Relaxed surfaces of Ni3N8H2O24 (P21/c)

Miller indices refer to the conventional cell with roughly a = 15.3 Å, b = 7.2 Å, c = 7.3 Å, beta = 98.8°. A slab's termination, or an adsorbate's site, needn't be the most stable one. Unless it was free, the lattice is the bulk crystal's, which may come from another functional.

A (100) slab (4 H, 16 N, 6 Ni and 48 O atoms, net moment 12 μB), relaxed in r2SCAN+rVV10+U:
74
Lattice="7.1866 0 0 0 7.3596 0 0 0 27.7334" pbc="T T F"
O 5.594 2.625 6.983
O 3.539 3.319 7.008
O 5.186 6.305 6.983
O 0.054 6.999 7.008
N 4.588 3.286 7.57
N 6.192 6.965 7.57
H 6.356 2.622 7.659
H 4.424 6.302 7.659
O 2.671 0.634 8.178
O 0.923 4.314 8.178
O 5.902 0.138 8.66
O 0.34 2.301 8.708
O 4.878 3.818 8.66
O 3.253 5.981 8.708
N 1.137 3.312 8.818
N 2.456 6.992 8.818
O 2.107 3.156 9.604
O 1.486 6.836 9.604
Ni 0.048 0.813 10.104
Ni 3.546 4.492 10.104
O 5.682 2.086 10.534
O 5.098 5.766 10.534
N 4.851 2.096 11.466
O 3.961 2.97 11.495
N 5.929 5.776 11.466
O 6.819 6.649 11.495
O 1.378 1.257 11.604
O 2.216 4.937 11.604
O 4.925 1.236 12.367
O 5.855 4.916 12.367
N 1.284 2.115 12.506
O 0.388 2.982 12.459
N 2.31 5.795 12.506
O 3.205 6.662 12.459
O 2.095 2.116 13.455
O 1.498 5.795 13.455
Ni 3.593 0.781 13.867
Ni 0 4.461 13.867
O 5.688 3.127 14.279
O 5.091 6.806 14.279
N 4.877 3.127 15.227
N 5.903 6.807 15.227
O 3.982 2.26 15.275
O 6.798 5.94 15.275
O 2.261 0.326 15.366
O 1.332 4.006 15.366
O 5.809 0.305 16.129
O 4.971 3.985 16.129
O 0.367 2.272 16.238
O 3.226 5.952 16.238
N 1.258 3.146 16.267
N 2.335 6.826 16.267
O 2.089 3.156 17.2
O 1.504 6.836 17.2
Ni 7.139 0.75 17.629
Ni 3.641 4.429 17.629
O 5.7 2.086 18.129
O 5.08 5.766 18.129
N 4.73 1.93 18.916
N 6.05 5.61 18.916
O 3.934 2.941 19.025
O 6.846 6.62 19.025
O 1.284 1.424 19.074
O 2.309 5.104 19.074
O 4.516 0.928 19.555
O 6.264 4.608 19.555
H 2.763 2.62 20.075
H 0.831 6.3 20.075
N 0.995 1.956 20.163
N 2.598 5.636 20.163
O 7.133 1.923 20.726
O 3.647 5.603 20.726
O 2.001 2.617 20.75
O 1.593 6.297 20.75
